Relaxed point defects in Cu2HgGeTe2S2 (C2)

Each is one defect in a periodic cell, named by the atoms that it adds and removes. Nearby atoms may have rearranged, and its site needn't be the most stable one. Unless it was free, the lattice is the bulk crystal's, which may come from another functional.

One S vacancy (Cu12Ge6Hg6S11Te12, charge -2), loosely relaxed in r2SCAN+rVV10:
47
Lattice="3.6709 -8.7129 5.2185 3.6709 8.7129 5.2185 -5.1231 0 10.4382" pbc="T T T"
S 0.572 -1.535 2.065
Cu 1.36 -3.053 3.574
Cu 1.582 2.344 3.927
Te -0.557 1.139 4.529
Hg 3.58 5.762 5.21
Hg 3.639 -0.232 5.355
Te 1.473 4.006 5.843
Te 1.441 -1.827 5.878
Hg 4.646 -5.121 6.844
Cu -0.29 -0.139 6.767
S -2.028 -1.538 7.246
S 4.263 1.337 7.312
Ge 2.374 -3.602 7.722
Ge 2.338 8.397 7.702
Ge 2.341 2.485 7.808
S 0.233 -4.406 8.301
S 0.425 1.332 8.328
Cu -1.363 2.672 8.79
Cu -1.425 -2.988 8.86
Cu 5.009 -0.064 8.978
Te 3.194 -1.8 9.642
Te -3.269 1.266 9.741
Te 3.262 3.995 9.722
Hg 0.972 -5.788 10.305
Hg 1.206 5.774 10.31
Hg 1.123 -0.167 10.401
Te -0.834 3.967 10.993
Te -1.093 -1.756 11.068
Te 5.529 1.361 11.06
Cu 3.342 -3.008 11.902
Cu -2.881 -0.1 11.874
Cu 3.521 2.68 11.96
S 1.67 -4.468 12.47
S 1.776 1.313 12.48
Ge -0.291 -3.37 12.989
Ge -0.123 2.464 13.017
Ge -0.191 8.382 13.064
S 4.146 -1.545 13.461
S -1.909 1.131 13.529
S -2.076 -4.533 13.637
Cu 2.437 -0.165 14.059
Te 0.644 -1.836 14.923
Te 0.559 4.007 15.005
Te 2.625 1.105 16.289
Cu 1.27 -2.995 17.091
Cu 0.878 2.749 17.262
S 1.561 -1.529 18.745

One S vacancy (Cu12Ge6Hg6S11Te12, charge -1, atomic moments summing to 0.7 μB), loosely relaxed in r2SCAN+rVV10:
47
Lattice="3.6709 -8.7129 5.2185 3.6709 8.7129 5.2185 -5.1231 0 10.4382" pbc="T T T"
S 0.588 -1.546 2.05
Cu 1.35 -3.067 3.568
Cu 1.58 2.347 3.914
Te -0.543 1.125 4.51
Hg 3.604 5.739 5.205
Hg 3.64 -0.185 5.335
Te 1.43 -1.795 5.844
Te 1.477 3.997 5.838
Hg 4.537 -5.07 6.839
Cu -0.296 -0.117 6.771
S -2.011 -1.525 7.301
S 4.251 1.358 7.312
Ge 2.375 -3.471 7.699
Ge 2.342 8.366 7.692
Ge 2.328 2.501 7.819
S 0.338 -4.44 8.287
S 0.414 1.335 8.342
Cu -1.36 -3.047 8.842
Cu -1.365 2.675 8.795
Cu 5.004 -0.078 8.933
Te 3.211 -1.81 9.646
Te 3.225 4.014 9.736
Te -3.268 1.294 9.779
Hg 0.982 -5.82 10.352
Hg 1.111 -0.156 10.408
Hg 1.174 5.799 10.356
Te 5.492 1.308 11.041
Te -0.887 3.956 11.011
Te -1.045 -1.791 11.052
Cu -2.835 -0.154 11.837
Cu 3.35 -3.031 11.908
Cu 3.523 2.679 11.953
S 1.66 -4.462 12.479
S 1.777 1.311 12.472
Ge -0.301 -3.37 13.012
Ge -0.125 2.456 13.012
Ge -0.199 8.409 13.086
S 4.143 -1.561 13.461
S -1.929 1.139 13.49
S -2.077 -4.542 13.66
Cu 2.442 -0.169 14.05
Te 0.635 -1.821 14.935
Te 0.594 3.986 14.989
Te 2.612 1.1 16.288
Cu 1.261 -2.983 17.098
Cu 0.879 2.753 17.272
S 1.575 -1.531 18.757

One Te vacancy (Cu12Ge6Hg6S12Te11, charge -2), relaxed in r2SCAN+rVV10:
47
Lattice="3.6709 -8.7129 5.2185 3.6709 8.7129 5.2185 -5.1231 0 10.4382" pbc="T T T"
S 0.547 -1.469 2.113
Cu 1.287 -3.029 3.582
Cu 1.358 2.952 3.656
Hg -0.629 1.575 5.099
Hg 3.538 -5.959 5.154
Hg 3.616 -0.081 5.226
Hg 3.667 5.832 5.289
Te 1.441 -1.718 5.846
Te 1.529 4.113 5.898
Cu -0.262 -0.224 7.069
S 4.344 1.401 7.248
S 4.153 -4.45 7.266
S -2.026 -1.591 7.263
Ge 2.227 -3.306 7.833
Ge 2.401 2.524 7.793
Ge 2.337 8.504 8.131
S 0.485 -4.548 8.439
S 0.485 1.391 8.428
Cu -1.2 -3.068 8.8
Cu 4.977 -0.106 8.817
Cu -1.302 2.8 8.831
Te 3.195 -1.767 9.715
Te -3.043 1.11 9.745
Te 3.178 4.052 9.758
Hg 0.999 5.783 10.245
Hg 1.11 -0.084 10.53
Te -1.035 -1.776 11.105
Te 5.158 1.075 11.12
Te -1.07 4.048 11.105
Cu 3.258 -3.071 11.97
Cu -2.841 -0.121 12.011
Cu 3.435 2.775 12.02
S 1.611 -4.546 12.417
S 1.668 1.412 12.577
Ge -0.135 -3.315 13.035
Ge -0.237 8.363 12.958
Ge -0.256 2.558 13.076
S -2.087 -4.423 13.549
S 4.013 -1.532 13.452
S -2.205 1.394 13.582
Cu 2.424 -0.03 14.181
Te 0.64 -1.728 14.992
Te 0.627 4.083 14.99
Te 3.037 1.316 16.263
Cu 0.783 -3.06 17.216
Cu 1.046 2.726 17.159
S 1.562 -1.537 18.743

One Te vacancy (Cu12Ge6Hg6S12Te11, charge -1, atomic moments summing to 0.7 μB), relaxed in r2SCAN+rVV10:
47
Lattice="3.6709 -8.7129 5.2185 3.6709 8.7129 5.2185 -5.1231 0 10.4382" pbc="T T T"
S 0.557 -1.468 2.109
Cu 1.29 -3.029 3.58
Cu 1.341 2.927 3.625
Hg -0.685 1.478 4.946
Hg 3.556 -5.945 5.158
Hg 3.632 -0.084 5.236
Hg 3.63 5.798 5.265
Te 1.443 -1.718 5.84
Te 1.478 4.053 5.89
Cu -0.273 -0.225 7.049
S 4.139 -4.435 7.274
S -2.029 -1.592 7.289
S 4.353 1.417 7.251
Ge 2.213 -3.289 7.843
Ge 2.405 2.521 7.8
Ge 2.348 8.478 8.018
S 0.482 -4.544 8.445
S 0.467 1.401 8.383
Cu -1.21 -3.077 8.834
Cu 4.938 -0.142 8.775
Cu -1.301 2.821 8.828
Te 3.174 -1.765 9.741
Te -3.043 1.129 9.749
Te 3.182 4.052 9.76
Hg 1.007 5.755 10.32
Hg 1.085 -0.059 10.516
Te -1.043 -1.773 11.121
Te 5.151 1.079 11.098
Te -1.085 4.047 11.114
Cu 3.312 -3.043 12.015
Cu -2.824 -0.114 12.01
Cu 3.437 2.777 12.026
S 1.639 -4.502 12.426
S 1.668 1.408 12.574
Ge -0.237 8.376 12.971
Ge -0.132 -3.299 13.052
Ge -0.248 2.566 13.081
S 4.071 -1.513 13.518
S -2.083 -4.416 13.555
S -2.186 1.388 13.595
Cu 2.441 -0.022 14.188
Te 0.654 -1.715 15.004
Te 0.621 4.083 15.009
Te 3.068 1.327 16.272
Cu 0.775 -3.058 17.226
Cu 1.067 2.732 17.164
S 1.56 -1.532 18.751

One Cu vacancy (Cu11Ge6Hg6S12Te12, charge -1), loosely relaxed in r2SCAN+rVV10:
47
Lattice="3.6709 -8.7129 5.2185 3.6709 8.7129 5.2185 -5.1231 0 10.4382" pbc="T T T"
S 0.606 -1.574 2.057
Cu 1.339 -3.04 3.64
Cu 1.33 2.754 3.633
Te -0.43 1.105 4.546
Hg 3.667 -5.876 5.254
Te 1.552 -1.784 5.901
Te 1.574 4.035 5.876
Cu -0.225 -0.14 6.809
S 4.262 -4.467 7.315
S -1.954 -1.541 7.308
S 4.299 1.34 7.305
Ge 2.391 -3.348 7.821
Ge 2.404 2.511 7.819
Ge 2.384 8.294 7.83
S 0.48 1.389 8.349
S 0.462 -4.456 8.352
Cu -1.259 -3.043 8.868
Cu 5.078 -0.148 8.852
Cu -1.169 2.876 8.943
Te 3.249 -1.786 9.743
Te -2.963 1.18 9.776
Te 3.217 4.039 9.773
Hg 1.114 -5.898 10.425
Hg 1.124 -0.1 10.423
Hg 1.021 5.649 10.461
Te -1.015 -1.781 11.104
Te 5.215 1.101 11.106
Te -1.148 4.121 11.207
Cu 3.464 -3.048 12.003
Cu -2.797 -0.144 12.009
Cu 3.45 2.755 12.012
S 1.736 -4.454 12.504
S 1.725 1.338 12.522
Ge -0.19 2.51 12.994
Ge -0.148 -3.276 13.052
Ge -0.157 8.364 13.078
S -2.058 -4.451 13.553
S 4.147 -1.558 13.577
S -2.058 1.319 13.591
Cu 2.359 -0.19 14.085
Te 0.655 4.003 14.974
Te 0.72 -1.912 15.058
Hg -1.47 5.771 15.523
Hg -1.363 -0.169 15.636
Te 2.673 1.129 16.314
Cu 0.893 2.754 17.227
S 1.649 -1.522 18.691

One Hg vacancy (Cu12Ge6Hg5S12Te12, charge -2), relaxed in r2SCAN+rVV10:
47
Lattice="3.6709 -8.7129 5.2185 3.6709 8.7129 5.2185 -5.1231 0 10.4382" pbc="T T T"
S 0.595 -1.564 2.116
Cu 1.394 -3.071 3.634
Cu 1.304 2.779 3.597
Te -0.446 1.096 4.54
Hg 3.668 -0.09 5.218
Hg 3.666 5.736 5.217
Te 1.563 -1.801 5.916
Te 1.543 4.005 5.884
Cu -0.221 -0.15 6.797
S 4.253 -4.524 7.211
S -1.95 -1.562 7.296
S 4.291 1.354 7.317
Ge 2.482 -3.333 7.844
Ge 2.347 8.353 7.759
Ge 2.369 2.497 7.852
S 0.516 -4.444 8.347
S 0.426 1.369 8.363
Cu -1.226 -3.047 8.865
Cu 5.089 -0.054 8.934
Cu -1.371 2.704 8.882
Te 3.275 -1.724 9.778
Te -3.299 1.28 9.784
Te 3.251 4.02 9.777
Hg 1.103 -5.906 10.434
Hg 1.106 -0.099 10.433
Hg 1.107 5.685 10.436
Te -1.066 -1.727 11.097
Te 5.513 1.281 11.094
Te -1.033 4.019 11.103
Cu -2.881 -0.066 11.942
Cu 3.435 -3.051 12.008
Cu 3.585 2.694 11.996
S 1.693 -4.444 12.522
S 1.788 1.365 12.51
Ge -0.269 -3.334 13.036
Ge -0.155 2.493 13.026
Ge -0.137 8.351 13.119
S 4.162 -1.565 13.576
S -2.081 1.352 13.554
S -2.04 -4.528 13.658
Cu 2.439 -0.147 14.081
Te 0.654 -1.801 14.962
Te 0.667 4.009 14.993
Te 2.664 1.092 16.341
Cu 0.826 -3.075 17.245
Cu 0.911 2.769 17.275
S 1.61 -1.559 18.761

One Ge vacancy (Cu12Ge5Hg6S12Te12, charge -4), relaxed in r2SCAN+rVV10:
47
Lattice="3.6709 -8.7129 5.2185 3.6709 8.7129 5.2185 -5.1231 0 10.4382" pbc="T T T"
S 0.62 -1.548 2.128
Cu 1.377 2.785 3.652
Cu 1.394 -2.957 3.775
Te -0.462 1.162 4.585
Hg 3.408 -0.239 5.176
Hg 3.595 5.766 5.246
Hg 3.674 -5.678 5.6
Te 1.518 4.015 5.929
Te 1.624 -2.012 6.14
Cu -0.128 -0.24 6.741
S -1.945 -1.537 7.32
S 4.304 1.284 7.291
S 4.359 -4.324 7.489
Ge 2.392 2.436 7.829
Ge 2.391 8.374 7.825
S 0.414 -4.327 8.162
S 0.476 1.284 8.353
Cu -1.224 2.739 8.816
Cu -1.282 -3.059 8.855
Cu 4.905 -0.233 8.912
Te 3.157 -2.009 9.512
Te 3.268 4.019 9.727
Te -3.086 1.175 9.771
Hg 1.119 -5.669 10.051
Hg 1.18 5.766 10.395
Hg 1.365 -0.242 10.466
Te -1.001 -1.783 11.111
Te 5.246 1.163 11.067
Te -0.928 4.04 11.058
Cu 3.4 -2.958 11.873
Cu -2.775 -0.148 11.994
Cu 3.401 2.779 12
S 1.726 -4.47 12.472
S 1.706 1.341 12.531
Ge -0.171 -3.332 13.047
Ge -0.17 2.516 13.042
Ge -0.174 8.346 13.045
S 4.161 -1.545 13.519
S -2.065 -4.479 13.612
S -2.05 1.346 13.553
Cu 2.434 -0.143 14.099
Te 0.657 -1.779 14.981
Te 0.584 4.045 15.025
Te 2.753 1.177 16.316
Cu 0.935 -3.064 17.235
Cu 0.885 2.733 17.26
S 1.596 -1.535 18.764

One Ge vacancy (Cu12Ge5Hg6S12Te12, charge -3, atomic moments summing to 0.8 μB), loosely relaxed in r2SCAN+rVV10:
47
Lattice="3.6709 -8.7129 5.2185 3.6709 8.7129 5.2185 -5.1231 0 10.4382" pbc="T T T"
S 0.628 -1.55 2.139
Cu 1.399 2.768 3.654
Cu 1.4 -2.959 3.777
Te -0.437 1.141 4.576
Hg 3.431 -0.265 5.195
Hg 3.621 5.763 5.235
Hg 3.687 -5.691 5.574
Te 1.524 4.026 5.911
Te 1.608 -1.979 6.151
Cu -0.127 -0.223 6.75
S -1.947 -1.538 7.318
S 4.296 1.298 7.28
S 4.326 -4.343 7.502
Ge 2.391 2.466 7.825
Ge 2.391 8.358 7.826
S 0.445 -4.343 8.15
S 0.484 1.295 8.356
Cu -1.242 -3.072 8.844
Cu -1.214 2.745 8.813
Cu 4.896 -0.21 8.899
Te 3.163 -1.975 9.502
Te 3.262 4.026 9.739
Te -3.07 1.183 9.777
Hg 1.107 -5.682 10.077
Hg 1.155 5.757 10.401
Hg 1.35 -0.26 10.451
Te -1.011 -1.778 11.107
Te 5.225 1.141 11.076
Te -0.963 4.037 11.077
Cu 3.39 -2.961 11.873
Cu -2.779 -0.137 11.992
Cu 3.387 2.766 11.995
S 1.716 -4.464 12.469
S 1.702 1.33 12.517
Ge -0.171 -3.315 13.045
Ge -0.17 2.51 13.046
Ge -0.172 8.354 13.045
S 4.152 -1.546 13.509
S -2.055 -4.471 13.615
S -2.043 1.327 13.573
Cu 2.438 -0.13 14.101
Te 0.672 -1.781 14.987
Te 0.616 4.046 15.009
Te 2.736 1.187 16.312
Cu 0.897 -3.078 17.252
Cu 0.875 2.742 17.264
S 1.593 -1.528 18.766

One interstitial S atom (Cu12Ge6Hg6S13Te12, charge -2), loosely relaxed in r2SCAN+rVV10:
49
Lattice="3.6709 -8.7129 5.2185 3.6709 8.7129 5.2185 -5.1231 0 10.4382" pbc="T T T"
S 0.588 -1.58 2.042
Cu 1.33 -3.125 3.528
Cu 1.358 2.769 3.579
Te -0.39 1.14 4.495
Te 1.816 -1.903 5.779
Te 1.526 4.063 5.84
Cu 0.247 -0.107 6.613
S 4.363 -4.407 7.295
S 4.275 1.467 7.334
S -1.427 -1.35 7.357
Ge 2.401 2.639 7.797
Ge 2.397 8.324 7.791
Ge 2.437 -3.303 7.864
S 0.651 1.307 8.259
S 0.531 -4.431 8.444
Cu -1.198 2.539 8.459
Cu -1.177 -2.991 8.87
Cu 4.619 0.18 9.124
Te -2.94 0.961 9.665
Te 3.036 -1.717 9.839
Te 3.191 4.071 9.813
Hg 1.034 -6.084 10.422
Hg 0.946 0.002 10.528
Hg 1.392 6.059 10.516
Te -1.298 3.433 10.858
Te -1.095 -1.8 11.148
Te 5.184 1.349 11.271
Cu 3.434 -3.049 12.013
Cu -2.83 -0.128 12.081
Cu 3.315 2.878 12.142
S -0.582 5.836 12.096
S 1.699 -4.481 12.435
S 1.682 1.378 12.585
Ge -0.282 2.499 13.019
Ge -0.159 7.896 13.025
Ge -0.193 -3.332 13.05
S 4.172 -1.536 13.533
S -2.056 -4.541 13.55
S -2.071 1.264 13.698
Cu 2.462 -0.124 14.092
Te 0.763 -1.874 14.97
Te 0.619 4.08 14.959
Hg -1.534 5.812 15.434
Hg -1.297 -6.025 15.642
Hg -1.228 -0.11 15.75
Te 2.65 0.981 16.404
Cu 0.939 2.759 17.135
Cu 0.751 -2.713 17.506
S 1.177 -1.179 19.087

One interstitial S atom (Cu12Ge6Hg6S13Te12, charge -1, atomic moments summing to 0.8 μB), loosely relaxed in r2SCAN+rVV10:
49
Lattice="3.6709 -8.7129 5.2185 3.6709 8.7129 5.2185 -5.1231 0 10.4382" pbc="T T T"
S 0.602 -1.555 2.055
Cu 1.341 -3.067 3.579
Cu 1.358 2.79 3.617
Te -0.388 1.141 4.506
Te 1.719 -1.85 5.83
Te 1.541 4.072 5.864
Cu 0.151 -0.054 6.678
S 4.319 -4.409 7.312
S 4.281 1.443 7.318
S -1.472 -1.386 7.357
Ge 2.414 2.618 7.805
Ge 2.404 8.342 7.791
Ge 2.408 -3.295 7.875
S 0.611 1.367 8.321
S 0.522 -4.444 8.438
Cu -1.239 2.605 8.569
Cu -1.153 -2.995 8.886
Cu 4.725 0.11 9.066
Te -3.014 0.996 9.668
Te 3.118 -1.734 9.836
Te 3.232 4.049 9.81
Hg 1.045 -6.063 10.441
Hg 1.457 6.038 10.402
Hg 1.002 -0.037 10.504
Te -1.428 3.518 10.944
Te -1.085 -1.775 11.144
Te 5.173 1.296 11.235
Cu 3.435 -3.051 12.022
S -0.463 5.768 12.01
Cu -2.828 -0.096 12.054
Cu 3.334 2.845 12.134
S 1.696 -4.468 12.439
S 1.666 1.382 12.567
Ge -0.195 -3.316 13.031
Ge -0.151 7.912 12.966
Ge -0.292 2.477 13.051
S -2.072 -4.496 13.54
S 4.171 -1.515 13.518
S -2.096 1.263 13.712
Cu 2.443 -0.13 14.081
Te 0.73 -1.854 14.953
Te 0.662 4.055 14.957
Hg -1.489 5.782 15.511
Hg -1.377 -5.966 15.619
Hg -1.283 -0.125 15.739
Te 2.65 0.988 16.38
Cu 0.936 2.758 17.153
Cu 0.848 -2.854 17.423
S 1.255 -1.282 19.025

One interstitial Te atom (Cu12Ge6Hg6S12Te13, charge -2), loosely relaxed in r2SCAN+rVV10:
49
Lattice="3.6709 -8.7129 5.2185 3.6709 8.7129 5.2185 -5.1231 0 10.4382" pbc="T T T"
S 0.475 -1.446 2.061
Cu 1.257 -2.91 3.57
Cu 1.798 2.42 4.282
Te -0.497 1.103 4.752
Hg 3.568 5.767 5.216
Hg 3.712 -0.303 5.4
Te 1.489 -1.827 5.877
Te 1.611 4.011 6.23
Cu -0.254 -0.285 6.879
Te 3.781 -6.147 7.117
S -2.009 -1.648 7.19
S 4.317 1.283 7.38
Ge 2.411 -3.615 7.759
Ge 2.442 2.412 8.034
Ge 2.23 8.289 7.967
S 5.165 -4.373 8.165
S 0.214 -4.367 8.398
S 0.51 1.24 8.363
Cu -1.209 2.665 8.662
Cu 5.027 -0.28 8.863
Cu -1.392 -2.892 8.95
Te -3.124 1.184 9.526
Te 3.182 -1.854 9.732
Te 3.451 3.951 9.881
Hg 1.102 -5.79 10.273
Hg 1.214 5.49 10.405
Hg 1.136 -0.235 10.467
Te -1.286 -1.448 11.024
Te -0.9 3.8 10.959
Te 5.13 0.959 11.158
Cu 3.394 -2.996 12.013
Cu -3.348 0.371 11.96
Cu 3.441 2.682 12.146
S 1.71 -4.45 12.452
S 1.72 1.27 12.55
Ge -0.174 -3.125 12.726
Ge -0.151 8.32 12.898
S -2.225 -4.206 13.047
Ge -0.177 2.402 13.03
S -1.9 1.081 13.635
S 4.083 -1.655 13.704
Cu 2.338 -0.236 14.131
Te 0.511 4.05 14.897
Te 0.637 -1.974 14.98
Hg -1.536 -5.178 15.112
Te 2.656 1.156 16.235
Cu 0.776 2.686 17.055
Cu 1.23 -3.167 17.176
S 1.667 -1.551 18.682

One interstitial Te atom (Cu12Ge6Hg6S12Te13, charge -1, atomic moments summing to 0.7 μB), loosely relaxed in r2SCAN+rVV10:
49
Lattice="3.6709 -8.7129 5.2185 3.6709 8.7129 5.2185 -5.1231 0 10.4382" pbc="T T T"
S 0.516 -1.474 2.096
Cu 1.279 -2.96 3.61
Cu 1.665 2.543 4.193
Te -0.463 1.03 4.752
Hg 3.627 5.752 5.23
Hg 3.68 -0.237 5.292
Te 1.599 -1.911 5.933
Te 1.611 4.057 6.193
Cu -0.159 -0.32 6.903
Te 3.569 -6.134 7.048
S -1.95 -1.664 7.235
S 4.303 1.279 7.334
Ge 2.476 -3.589 7.902
Ge 2.44 2.431 7.984
Ge 2.249 8.228 7.985
S 4.968 -4.237 8.087
S 0.486 1.299 8.34
S 0.278 -4.432 8.432
Cu -1.235 2.737 8.661
Cu 5.063 -0.239 8.828
Cu -1.318 -2.941 8.99
Te -3.084 1.185 9.545
Te 3.198 -1.77 9.779
Te 3.424 3.925 9.873
Hg 1.095 -5.903 10.321
Hg 1.116 -0.151 10.429
Hg 1.219 5.488 10.459
Te -1.219 -1.476 11.05
Te -0.94 3.844 10.974
Te 5.062 0.885 11.181
Cu 3.395 -2.983 12.021
Cu -3.315 0.323 11.955
Cu 3.421 2.682 12.151
S 1.689 -4.425 12.407
S 1.7 1.271 12.56
Ge -0.164 -3.122 12.769
Ge -0.106 8.294 12.924
S -2.21 -4.203 13.002
Ge -0.192 2.428 13.01
S -1.996 1.199 13.611
S 4.088 -1.682 13.733
Cu 2.352 -0.242 14.12
Te 0.547 4.028 14.889
Hg -1.542 -5.335 14.978
Te 0.627 -1.937 14.983
Te 2.653 1.104 16.255
Cu 0.798 2.662 17.047
Cu 1.2 -3.125 17.192
S 1.699 -1.549 18.722

One interstitial Cu atom (Cu13Ge6Hg6S12Te12, charge +1), loosely relaxed in r2SCAN+rVV10:
49
Lattice="3.6709 -8.7129 5.2185 3.6709 8.7129 5.2185 -5.1231 0 10.4382" pbc="T T T"
S 0.664 -1.555 2.067
Cu 1.364 -3.019 3.642
Cu 1.392 2.83 3.623
Te -0.485 1.187 4.496
Te 1.515 -1.754 5.873
Te 1.546 4.039 5.883
Cu -0.325 -0.129 6.704
S 4.26 -4.431 7.297
S -2.021 -1.529 7.326
S 4.304 1.342 7.276
Ge 2.462 8.353 7.724
Ge 2.379 -3.249 7.818
Ge 2.388 2.478 7.783
S 0.479 -4.428 8.291
S 0.477 1.337 8.303
Cu -1.216 -3.048 8.863
Cu 4.988 -0.132 8.851
Cu -1.215 2.748 8.858
Te 3.314 3.969 9.722
Te 3.22 -1.76 9.784
Te -3.003 1.155 9.803
Hg 1.107 -5.692 10.431
Hg 1.111 -0.047 10.428
Hg 1.112 5.399 10.433
Cu 1.116 8.092 10.421
Te -0.995 -1.762 11.086
Te 5.22 1.153 11.059
Te -1.093 3.961 11.146
Cu 3.441 -3.054 12.007
Cu -2.763 -0.137 12.006
Cu 3.441 2.745 12.007
S 1.742 -4.429 12.572
S 1.744 1.338 12.554
Ge -0.157 -3.25 13.05
Ge -0.168 2.474 13.086
Ge -0.239 8.351 13.139
S 4.243 -1.529 13.528
S -2.045 -4.427 13.562
S -2.086 1.338 13.584
Cu 2.552 -0.121 14.153
Te 0.713 -1.758 14.997
Te 0.673 4.044 14.98
Hg -1.453 -5.862 15.646
Hg -1.448 -0.12 15.65
Hg -1.451 5.713 15.652
Te 2.704 1.184 16.369
Cu 0.858 -3.033 17.23
Cu 0.827 2.829 17.236
S 1.559 -1.557 18.796

One interstitial Hg atom (Cu12Ge6Hg7S12Te12, charge +2), loosely relaxed in r2SCAN+rVV10:
49
Lattice="3.6709 -8.7129 5.2185 3.6709 8.7129 5.2185 -5.1231 0 10.4382" pbc="T T T"
S 0.626 -1.519 2.072
Cu 1.272 -2.946 3.679
Cu 1.405 2.736 3.803
Te -0.407 1.077 4.63
Te 1.568 -1.779 5.943
Te 1.559 4.045 5.979
Hg 4.098 -6.593 6.636
Cu -0.189 -0.168 6.879
S -1.861 -1.661 7.243
S 4.278 1.35 7.267
S 4.437 -4.259 7.531
Ge 2.447 -3.214 7.914
Ge 2.419 2.506 7.874
Ge 2.362 8.202 7.942
S 0.515 1.378 8.381
S 0.583 -4.391 8.451
Cu -1.103 2.912 8.807
Cu -1.138 -2.98 8.927
Cu 5.186 0.025 8.918
Te -2.837 1.116 9.622
Te 3.319 -1.634 9.799
Te 3.332 4.006 9.781
Hg 1.127 5.534 10.436
Hg 1.149 -5.919 10.466
Hg 1.155 -0.048 10.466
Te -1.001 -1.647 11.127
Te -1.046 3.995 11.143
Te 5.187 1.132 11.284
Cu 3.441 -2.994 11.979
Cu -2.863 0.012 11.994
Cu 3.448 2.911 12.094
S 1.719 -4.392 12.475
S 1.798 1.409 12.531
Ge -0.146 -3.214 13.021
Ge -0.061 8.187 12.971
Ge -0.12 2.508 13.063
S -2.137 -4.247 13.421
S 4.148 -1.64 13.649
S -1.977 1.332 13.661
Cu 2.467 -0.155 14.016
Hg -1.739 -6.615 14.224
Te 0.746 4.057 14.949
Te 0.743 -1.785 14.991
Hg -1.402 -0.201 15.698
Hg -1.414 5.642 15.69
Te 2.695 1.076 16.288
Cu 0.889 2.767 17.128
Cu 1.015 -2.951 17.264
S 1.681 -1.525 18.859

One interstitial Hg atom (Cu12Ge6Hg7S12Te12, charge +1, atomic moments summing to 0.7 μB), loosely relaxed in r2SCAN+rVV10:
49
Lattice="3.6709 -8.7129 5.2185 3.6709 8.7129 5.2185 -5.1231 0 10.4382" pbc="T T T"
S 0.612 -1.531 2.114
Cu 1.317 -2.964 3.689
Cu 1.449 2.75 3.84
Te -0.392 1.094 4.661
Te 1.578 -1.796 5.951
Te 1.577 4.09 5.981
Hg 4.129 -6.653 6.673
Cu -0.154 -0.166 6.893
S -1.844 -1.65 7.238
S 4.265 1.336 7.252
S 4.416 -4.262 7.548
Ge 2.448 -3.215 7.932
Ge 2.424 2.521 7.852
Ge 2.349 8.219 7.977
S 0.572 -4.39 8.448
S 0.518 1.4 8.376
Cu -1.146 2.882 8.813
Cu -1.129 -2.964 8.93
Cu 5.191 0.01 8.894
Te -2.858 1.095 9.626
Te 3.31 -1.63 9.798
Te 3.349 3.994 9.782
Hg 1.15 -5.912 10.462
Hg 1.158 -0.026 10.46
Hg 1.145 5.519 10.454
Te -1.001 -1.623 11.125
Te -1.052 3.984 11.139
Te 5.171 1.101 11.294
Cu 3.433 -2.98 11.987
Cu -2.884 0.001 12.032
Cu 3.468 2.894 12.103
S 1.731 -4.396 12.478
S 1.803 1.41 12.538
Ge -0.045 8.222 12.939
Ge -0.144 -3.211 12.993
Ge -0.111 2.521 13.069
S -2.118 -4.251 13.37
S 4.144 -1.652 13.67
S -1.96 1.338 13.667
Cu 2.453 -0.168 14.017
Hg -1.81 -6.646 14.232
Te 0.729 4.097 14.942
Te 0.731 -1.8 14.979
Hg -1.407 -0.211 15.683
Hg -1.413 5.714 15.677
Te 2.693 1.09 16.255
Cu 0.851 2.749 17.08
Cu 0.983 -2.972 17.247
S 1.693 -1.524 18.806

One interstitial Ge atom (Cu12Ge7Hg6S12Te12, charge +2), loosely relaxed in r2SCAN+rVV10:
49
Lattice="3.6709 -8.7129 5.2185 3.6709 8.7129 5.2185 -5.1231 0 10.4382" pbc="T T T"
Ge 0.658 1.58 1.964
S 0.543 -1.589 2.08
Cu 1.242 -2.983 3.68
Cu 1.548 2.96 3.764
Te -0.476 1.092 4.619
Hg 3.715 -0.217 5.42
Te 1.519 -1.803 5.933
Te 1.525 4.107 5.996
Cu -0.217 -0.181 6.885
S -1.967 -1.571 7.235
S 4.253 -4.442 7.297
S 4.306 1.39 7.323
Ge 2.388 2.5 7.85
Ge 2.358 -3.295 7.885
Ge 2.277 8.205 7.912
S 0.46 -4.436 8.383
S 0.475 1.366 8.36
Cu -1.242 -2.991 8.817
Cu -1.209 2.82 8.828
Cu 5.024 -0.091 8.888
Te -2.95 1.08 9.668
Te 3.245 -1.755 9.78
Te 3.226 4.015 9.787
Hg 1.037 -5.877 10.432
Hg 1.134 -0.067 10.436
Hg 1.068 5.608 10.451
Te -1.019 -1.745 11.075
Te -1.075 3.982 11.121
Te 5.154 1.115 11.171
Cu 3.344 -3.01 12.021
Cu 3.413 2.799 12.049
Cu -2.779 -0.185 12.068
S 1.674 -4.448 12.503
S 1.729 1.352 12.528
Ge -0.181 -3.24 13.022
Ge -0.144 2.52 13.043
Ge -0.198 8.265 12.971
S -2.176 -4.32 13.425
S 4.057 -1.608 13.632
S -1.987 1.321 13.71
Cu 2.393 -0.134 14.088
Te 0.679 4.069 14.945
Te 0.671 -1.805 15.007
Hg -1.556 -6.017 15.067
Hg -1.463 5.701 15.583
Te 2.621 1.127 16.308
Cu 0.861 2.797 17.147
Cu 0.881 -3.071 17.257
S 1.565 -1.541 18.777
